Relaxed structures: amorphous Ba39Ge38La23 oxide

A learned potential made each cell by melting and quenching, and DFT then relaxed it at 0 K.

A cell of the glass, with its volume free (Ba16Ge15La10O61), relaxed in r2SCAN+rVV10:
102
Lattice="12.0616 0 0 0 12.0616 0 0 0 12.0616" pbc="T T T"
O 7.928 10.888 0.023
Ge 8.61 0.48 0.148
Ba 1.009 6.098 0.065
Ge 8.847 9.316 0.263
Ba 5.371 9.361 0.436
O 7.121 1.435 0.518
O 2.348 4.003 0.608
Ge 10.191 5.251 0.923
O 2.394 0.145 0.995
O 8.503 4.78 1.165
O 9.73 0.984 1.343
Ba 0.262 1.657 1.379
O 11.171 3.956 1.642
O 10.799 6.753 1.603
Ba 4.216 5.109 1.988
O 8.906 9.331 2.012
Ge 6.257 1.227 2.071
O 11.739 11.198 2.215
O 1.85 9.461 2.306
O 5.564 11.69 2.268
O 5.164 2.541 2.482
O 2.137 6.569 2.489
O 4.428 8.312 2.566
Ge 2.773 8.105 3.07
La 9.426 3.074 3.164
O 7.474 1.545 3.341
Ge 0.573 10.222 3.332
La 9.652 7.574 3.458
Ba 9.516 11.52 3.523
O 7.329 7.137 3.557
Ba 3.392 0.415 3.742
Ba 0.68 4.794 3.926
O 11.11 1.808 3.962
O 11.628 8.914 3.956
Ba 6.188 9.687 4.015
O 10.119 5.166 4.165
O 5.047 5.528 4.414
O 3.356 3.18 4.51
La 5.98 3.267 4.633
O 1.172 11.209 4.652
O 2.514 8.356 4.777
Ge 6.41 6.556 4.896
O 8.565 9.55 4.979
O 8.486 2.97 5.559
O 7.196 5.346 5.914
O 5.835 7.864 5.927
O 5.118 11.158 5.916
La 0.019 0.999 5.981
Ge 2.713 2.864 6.125
O 0.933 3.25 6.132
O 0.91 6.231 6.108
La 0.495 8.467 6.116
O 2.564 1.109 6.232
O 10.11 7.61 6.222
La 9.521 5.21 6.329
O 5.417 2.011 6.381
Ba 3.549 6.653 6.405
O 7.685 0.318 6.515
Ge 9.451 9.277 6.451
O 10.866 10.342 6.578
Ge 5.909 0.382 6.791
Ge 8.517 1.858 6.934
O 10.14 1.453 7.399
O 3.313 3.953 7.38
O 2.489 8.699 7.743
O 8.632 9.286 8.01
Ba 5.968 4.636 8.13
O 10.755 4.845 8.137
La 0.939 4.915 8.071
Ba 6.117 9.262 8.062
Ba 2.908 11.367 8.077
O 0.559 0.564 8.276
O 7.703 2.615 8.311
O 5.602 0.023 8.5
O 4.957 7.121 8.983
O 0.427 7.173 9.026
Ba 10.348 11.253 9.092
Ge 1.554 8.491 9.224
O 7.965 5.568 9.548
Ba 9.899 7.295 9.545
O 0.756 10.003 9.489
Ge 0.777 1.333 9.813
O 0.816 3.092 9.8
Ba 9.963 3.279 9.896
O 2.778 5.48 9.887
O 2.486 0.959 10.246
La 6.432 1.567 10.167
Ge 3.854 6.811 10.288
O 8.744 0.956 10.534
O 5.675 3.787 10.532
O 2.612 8.094 10.653
La 3.272 3.333 10.823
O 11.77 0.679 11.016
O 3.908 10.728 10.966
O 10.596 5.39 11.283
O 10.276 9.415 11.333
La 7.057 5.694 11.465
Ge 3.416 0.171 11.659
O 4.61 1.432 11.664
O 7.732 8.086 11.689
O 4.735 6.613 11.798
Ba 0.654 10.253 12.052

A cell of the glass, with its volume free (Ba15Ge15La8O57), relaxed in r2SCAN+rVV10:
95
Lattice="11.7391 0 0 0 11.7391 0 0 0 11.7391" pbc="T T T"
Ge 2.723 6.954 0.649
Ge 10.752 2.851 0.654
O 10.784 4.606 0.79
La 8.241 5.117 0.839
La 9.316 9.811 0.845
La 7.127 1.575 1.146
Ba 3.159 3.385 1.32
O 1.196 7.645 1.352
O 2.457 10.125 1.555
O 3.618 6.178 1.931
Ba 5.768 8.09 1.88
O 8.632 11.677 1.881
O 1.973 1.163 2.074
O 10.949 1.924 2.189
O 5.124 2.017 2.232
Ge 1.103 9.292 2.186
O 11.196 9.838 2.358
O 7.953 3.37 2.504
O 7.221 6.186 2.499
Ge 0.768 1.881 3.092
O 8.149 9.144 3.158
Ba 3.948 11.611 3.183
O 1.339 3.478 3.428
Ba 1.008 5.911 3.521
Ba 5.533 4.423 3.573
O 1.556 8.823 3.847
O 10.129 4.7 3.905
La 9.821 11.719 3.853
Ge 8.742 3.629 4.058
O 5.516 9.74 4.218
Ba 9.104 6.948 4.454
O 0.23 1.045 4.556
Ge 7.224 9.666 4.58
O 9.26 2.108 4.779
O 7.474 4.241 5.132
Ge 0.459 8.929 5.256
O 7.907 11.137 5.292
O 11.568 7.32 5.402
O 10.882 10.091 5.391
O 2.886 0.167 5.476
O 3.855 3.114 5.604
O 4.635 5.774 5.628
Ba 11.479 3.458 5.821
O 1.777 5.136 5.882
O 7.502 8.5 5.918
Ge 3.425 4.738 6.311
Ge 3.428 1.563 6.385
O 1.57 9.444 6.546
Ba 7.496 1.674 6.649
La 0.6 11.644 6.764
Ba 4.574 9.953 6.911
O 9.378 5.25 6.961
O 4.935 0.963 7.052
Ba 6.842 6.076 7.081
O 9.958 0.133 7.528
O 2.044 1.85 7.457
La 8.905 9.778 7.576
Ba 1.422 7.046 7.686
O 3.372 4.852 8.07
O 10.571 3.02 8.327
Ge 10.007 4.703 8.462
O 6.707 10.675 8.515
O 10.916 8.848 8.579
O 6.182 4.116 8.694
O 4.019 7.805 8.764
O 7.924 7.841 8.869
O 11.472 5.526 8.96
O 7.786 1.94 9.25
O 0.533 11.405 9.198
Ba 1.408 3.511 9.383
Ba 4.897 1.342 9.538
La 10.034 1.105 9.668
Ge 0.143 9.755 9.684
Ge 7.42 3.552 9.811
O 8.778 4.748 9.806
O 3.719 10.568 9.786
O 1.594 8.675 9.918
La 4.531 5.265 10.045
Ge 3.401 8.882 9.985
Ge 7.057 10.669 10.227
O 8.832 10.804 10.297
Ge 7.566 7.629 10.534
O 3.618 3.209 10.638
O 6.464 6.382 11.066
Ba 11.344 6.791 11.093
O 2.241 5.795 11.174
O 6.852 9.158 11.211
O 6.249 0.063 11.264
O 0.175 2.139 11.256
O 6.655 3.588 11.399
O 11.385 9.883 11.356
Ba 1.836 0.044 11.504
O 3.804 8.129 11.591
O 9.199 2.416 11.698
O 8.921 7.455 11.7

A cell of the glass, with its volume free (Ba16Ge15La10O61), relaxed in r2SCAN+rVV10:
102
Lattice="11.9686 0 0 0 11.9686 0 0 0 11.9686" pbc="T T T"
O 8.274 4.125 0.041
O 3.406 4.622 0.082
O 5.462 11.542 0.084
Ge 5.915 9.855 0.233
O 5.598 2.865 0.279
O 0.821 9.608 0.425
Ge 5.018 4.444 0.73
Ge 0.845 7.862 0.775
Ba 8.917 8.641 0.857
O 1.565 0.721 0.996
O 11.312 5.023 1.221
O 2.364 7.284 1.423
O 8.512 11.739 1.401
O 6.365 9.161 1.771
O 3.273 10.383 1.843
O 11.42 7.791 1.914
O 3.391 2.515 2.146
Ba 10.072 2.983 2.066
Ge 10.635 6.175 2.303
Ge 1.856 1.768 2.42
O 4.979 5.125 2.39
O 8.951 6.531 2.361
O 11.071 0.081 2.469
Ba 5.133 0.426 2.537
La 4.052 8.422 2.772
La 1.182 10.688 2.828
O 0.602 2.888 2.919
Ge 9.441 11.435 2.87
Ba 2.031 5.149 3.169
O 6.24 2.673 3.448
O 9.542 9.759 3.467
Ge 5.457 4.19 3.821
O 2.018 0.704 3.864
O 11.324 5.875 3.88
O 1.674 8.752 3.914
O 8.933 0.51 4.222
Ba 7.441 7.477 4.255
O 4.432 10.334 4.329
La 11.455 8.166 4.719
O 9.725 3.373 4.781
O 3.982 4.056 4.804
O 4.432 7.17 4.778
Ba 11.502 1.498 4.929
O 6.585 5.03 4.896
O 11.663 10.83 5.109
La 7.707 2.482 5.36
O 7.063 9.831 5.397
O 5.86 0.551 5.485
Ge 5.599 10.76 5.549
Ba 3.548 1.732 5.694
O 0.989 6.207 5.782
O 9.602 7.226 5.921
La 10.577 5.042 6.09
La 8.97 10.908 6.116
Ba 2.935 8.846 6.17
La 4.765 5.706 6.552
Ge 0.197 10.661 6.78
O 0.343 8.92 6.913
O 8.459 0.943 6.962
O 11.877 2.925 7.103
O 4.855 10.559 7.144
O 1.842 11.342 7.098
O 6.083 3.395 7.326
Ge 1.455 5.969 7.447
O 2.312 4.342 7.555
O 8.824 4.356 7.689
O 10.896 11.339 7.74
O 5.787 7.408 7.769
O 2.879 6.862 7.937
O 2.428 1.744 8.122
Ge 1.239 3.094 8.225
Ba 8.32 7.255 8.277
O 7.865 9.931 8.282
Ba 6.225 0.676 8.365
O 11.938 5.951 8.373
Ge 7.321 3.872 8.488
Ge 2.313 0.029 8.718
Ba 10.088 1.693 8.824
La 5.082 9.166 8.972
O 7.609 2.519 9.534
O 6.828 5.221 9.523
Ba 0.209 8.814 9.491
O 2.817 9.307 9.538
O 3.873 11.956 9.518
O 0.801 3.194 9.887
Ge 8.409 10.334 9.903
O 1.113 11.76 9.949
O 8.291 0.071 10.122
O 9.895 9.668 10.504
Ba 10.915 4.894 10.714
Ba 3.276 6.695 10.711
O 7.082 9.498 10.846
O 8.665 6.711 10.921
Ge 7.495 5.453 11.228
O 0.589 7.006 11.246
Ba 2.964 2.302 11.281
O 4.593 8.89 11.53
La 2.912 10.652 11.529
O 9.998 2.07 11.574
La 7.731 1.746 11.77
Ba 11.154 11.878 11.789
O 5.92 5.838 11.965

A cell of the glass, with its volume free (Ba15Ge15La8O57), relaxed in r2SCAN+rVV10:
95
Lattice="11.733 0 0 0 11.733 0 0 0 11.733" pbc="T T T"
O 9.344 6.057 0.023
O 3.442 2.928 0.143
O 10.641 3.699 0.149
O 3.443 6.247 0.115
Ge 7.839 7.023 0.248
Ge 3.164 7.931 0.517
O 4.686 8.832 0.946
O 8.58 10.947 0.979
Ge 11.717 2.414 1.105
Ge 9.69 4.745 1.215
Ba 5.403 4.401 1.3
Ba 10.331 8.874 1.254
O 1.802 8.309 1.519
O 3.227 11.333 1.457
O 8.128 3.99 1.552
La 7.741 1.362 1.712
O 1.087 3.601 1.751
O 7.799 7.422 1.963
O 10.24 1.876 2.071
Ge 4.485 10.315 2.055
O 0.834 0.962 2.315
O 6.071 10.907 2.416
La 3.068 2.029 2.473
O 5.595 2.038 2.539
O 10.437 5.508 2.564
Ba 1.258 5.979 2.885
O 10.775 10.701 2.945
Ge 11.025 0.686 3.173
O 5.471 5.976 3.317
O 3.349 4.232 3.355
La 6.16 8.319 3.52
O 4.068 9.361 3.508
Ba 1.664 10.185 3.661
O 8.172 0.964 3.917
Ba 8.273 5.463 4.013
O 0.136 8.012 4.2
Ge 4.213 5.368 4.374
La 5.831 0.812 4.511
O 3.539 0.88 4.474
O 10.943 0.979 4.886
Ba 9.19 10.375 4.922
O 2.985 6.46 4.999
O 6.448 10.1 5.244
O 7.099 3.456 5.309
O 9.287 7.564 5.439
O 6.185 7.219 5.482
Ge 11.008 7.737 5.653
La 9.057 2.177 5.868
O 4.522 4.496 5.93
O 9.877 4.449 5.98
O 2.17 10.1 6.254
Ge 5.95 3.677 6.609
Ba 4.018 8.307 6.561
O 11.103 9.337 6.631
O 7.811 0.164 6.766
O 11.665 6.499 6.772
Ge 6.86 10.401 6.943
O 5.457 2.048 7.017
Ba 2.07 4.769 6.959
Ba 3.223 0.716 7.131
La 7.439 6.894 7.24
Ge 0.809 10.177 7.308
Ge 10.543 5.17 7.423
O 7.905 9.158 7.576
O 0.623 0.043 7.935
O 5.417 10.776 7.868
O 6.412 4.715 7.951
O 8.608 2.432 8.134
O 11.617 4.105 8.316
O 9.388 6 8.435
O 5.562 7.441 8.549
O 2.67 6.679 8.608
O 1.106 9.249 8.802
La 6.834 1.177 8.889
O 3.269 3.675 9.146
Ba 10.849 1.631 9.241
Ba 10.041 8.615 9.213
La 4.797 5.669 9.613
Ge 1.754 7.796 9.6
O 3.933 0.861 9.768
O 7.839 10.954 9.784
Ba 8.302 4.124 10.094
Ba 5.906 9.377 10.218
Ge 4.073 2.523 10.296
O 5.79 3.052 10.324
O 0.435 7.15 10.488
O 2.963 8.697 10.608
O 10.587 10.769 10.709
Ba 1.315 4.583 10.897
O 8.678 1.437 10.974
O 8.235 8.423 11.045
Ba 1.753 11.266 11.025
Ge 8.963 11.39 11.077
O 6.551 6.092 11.23
O 0.563 1.746 11.325

A cell of the glass, with its volume free (Ba15Ge15La10O60), relaxed in r2SCAN+rVV10:
100
Lattice="12.0692 0 0 0 12.0692 0 0 0 12.0692" pbc="T T T"
O 3.291 1.889 0.284
Ge 5.888 5.585 0.278
O 1.705 10.311 0.361
Ba 11.596 0.046 0.594
Ba 2.259 5.65 0.599
O 4.089 8.698 0.564
O 9.802 2.004 0.825
O 1.065 3.233 1.073
La 5.458 2.005 1.179
O 7.526 3.218 1.335
Ge 2.544 9.173 1.356
O 8.63 10.379 1.423
Ba 10.811 7.674 1.752
O 5.7 6.238 1.884
O 4.19 0.046 1.952
O 1.667 7.818 1.952
La 11.167 3.921 2.133
Ge 8.667 1.924 2.196
Ba 6.804 8.662 2.348
O 7.269 0.897 2.569
O 8.491 6.818 2.742
Ge 9.555 10.819 2.931
O 9.888 0.481 3.022
O 11.975 5.804 2.991
O 3.285 9.589 2.969
O 11.112 10.033 3.007
Ba 2.384 2.161 3.107
O 4.864 3.132 3.187
La 7.51 4.933 3.35
O 9.194 3.105 3.424
Ge 3.807 11.248 3.361
O 0.205 3.058 3.893
Ba 3.674 6.862 3.889
O 8.425 10.295 4.134
O 5.287 10.965 4.31
O 2.542 11.874 4.389
Ba 1.009 9.589 4.664
La 7.306 0.407 4.884
Ge 4.866 3.479 4.928
O 5.287 5.198 4.948
O 5.741 8.192 4.915
Ba 11.182 1.36 5.322
Ba 0.429 5.297 5.325
O 3.244 3.158 5.522
Ge 5.533 9.772 5.643
O 6.024 2.39 5.729
O 7.914 4.936 5.685
O 2.132 7.543 5.8
O 8.866 1.264 6.14
Ba 9.404 9.292 6.437
O 6.927 10.499 6.371
O 11.667 10.699 6.545
La 6.572 6.52 6.601
O 10.614 6.924 6.682
Ba 3.619 0.83 6.84
O 4.234 9.951 6.783
O 10.659 3.982 6.99
La 8.166 3.154 7.134
O 1.023 0.909 7.438
Ge 10.291 5.574 7.71
O 4.658 6.603 7.849
La 3.063 8.189 7.787
Ge 0.445 11.393 7.919
O 7.431 8.218 8.037
O 6.042 0.446 8.286
O 8.707 5.403 8.493
O 8.896 10.906 8.453
O 1.658 10.296 8.579
La 6.646 10.331 8.793
O 11.606 5.612 9.007
Ba 12.025 2.775 9.058
O 6.592 3.27 9.057
O 9.487 1.792 9.191
O 3.993 1.936 9.267
O 11.414 11.669 9.341
Ge 9.68 0.064 9.361
Ge 5.743 1.749 9.425
Ba 4.106 4.601 9.433
O 4.618 9.475 9.885
La 7.843 7.085 10.036
O 2.749 7.401 10.358
Ba 0.274 8.743 10.359
O 1.885 3.954 10.565
O 9.999 7.193 10.633
Ge 11.033 5.769 10.708
Ba 3.233 11.803 10.82
Ge 4.216 8.155 10.936
O 0.996 1.253 10.98
O 7.737 9.346 11.018
O 6.3 1.363 11.058
O 5.484 6.916 11.083
O 9.173 11.898 11.079
La 8.381 3.073 11.163
O 10.446 4.221 11.219
O 7.462 5.31 11.622
Ge 1.86 2.608 11.684
Ge 9.028 10.246 11.748
O 0.14 6.422 11.801
O 10.685 9.751 11.864
O 4.743 4.328 12.031

A cell of the glass, with its volume free (Ba15Ge15La8O57), relaxed in r2SCAN+rVV10:
95
Lattice="11.6413 0 0 0 11.6413 0 0 0 11.6413" pbc="T T T"
La 6.174 5.088 0.196
Ge 6.028 8.979 0.179
O 9.248 2.115 0.357
La 7.715 0.237 0.463
Ba 2.326 4.811 0.474
O 11.294 5.73 0.654
O 2.74 2.244 0.889
Ge 10.779 1.31 1.107
O 9.883 11.394 1.144
O 4.547 8.779 1.19
O 7.109 9.771 1.277
O 6.566 2.931 1.627
O 4.457 5.847 1.647
O 2.22 7.697 1.61
O 0.817 0.597 1.71
Ba 9.397 4.278 1.73
O 7.557 6.126 1.938
Ge 3.863 7.411 2.149
La 2.119 10.258 2.123
O 11.605 9.429 2.29
O 10.824 2.36 2.586
O 4.342 11.29 2.558
O 7.753 0.6 2.91
O 8.966 8.43 3.149
Ge 7.011 2.175 3.17
La 1.532 2.376 3.187
Ge 8.325 6.832 3.341
La 9.904 10.552 3.305
O 2.168 4.8 3.391
Ba 0.316 7.172 3.418
Ba 6.365 9.431 3.671
O 4.268 7.702 3.814
O 9.669 5.801 3.94
Ba 5.271 4.93 4.015
Ge 4.41 0.473 4.07
O 5.516 1.916 4.177
O 7.896 3.316 4.188
O 1.798 9.75 4.452
O 11.485 0.323 4.628
O 2.858 1.115 4.553
O 7.145 6.734 4.663
Ge 2.044 4.852 5.206
O 8.322 10.42 5.302
O 5.002 11.001 5.301
Ba 10.219 2.403 5.431
O 0.958 3.427 5.353
Ge 0.701 10.682 5.439
O 11.001 9.417 5.636
O 1.631 6.486 5.745
O 3.627 4.431 5.862
Ba 3.535 8.899 6.027
La 8.598 5.433 6.079
Ge 9.316 9.477 6.359
Ba 6.681 0.768 6.726
O 9.119 7.784 6.769
O 1.497 11.055 6.927
Ba 2.891 1.957 7.088
O 10.662 4.916 7.086
O 8.204 3.093 7.402
O 6.694 5.469 7.635
Ba 0.072 7.467 7.686
O 9.602 10.471 7.801
O 11.245 2.213 7.958
O 1.775 4.189 8.037
O 5.36 2.939 8.063
Ge 0.093 3.922 8.092
O 7.02 10.041 8.192
Ge 6.847 3.83 8.305
Ba 3.875 5.489 8.312
O 4.654 11.628 8.317
O 4.508 8.651 8.491
Ge 5.357 10.152 8.871
Ba 7.758 7.51 9.063
La 0.513 11.493 9.056
Ge 8.49 10.869 9.215
O 0.615 9.31 9.388
O 7.508 0.74 9.52
La 9.449 2.394 9.676
O 2.315 1.415 9.845
O 11.09 4.291 9.781
O 9.96 0.071 9.929
O 10.128 6.97 9.908
O 7.416 3.927 9.991
O 1.339 6.412 10.066
Ba 4.768 1.821 10.405
Ba 2.732 8.61 10.53
O 8.278 9.72 10.533
O 4.419 4.518 10.614
Ge 11.353 5.908 10.558
O 5.407 10.257 10.691
O 6.2 7.421 11.077
O 0.072 1.722 11.245
O 1.919 10.956 11.395
Ba 10.621 9.117 11.511
Ge 1.771 1.118 11.561
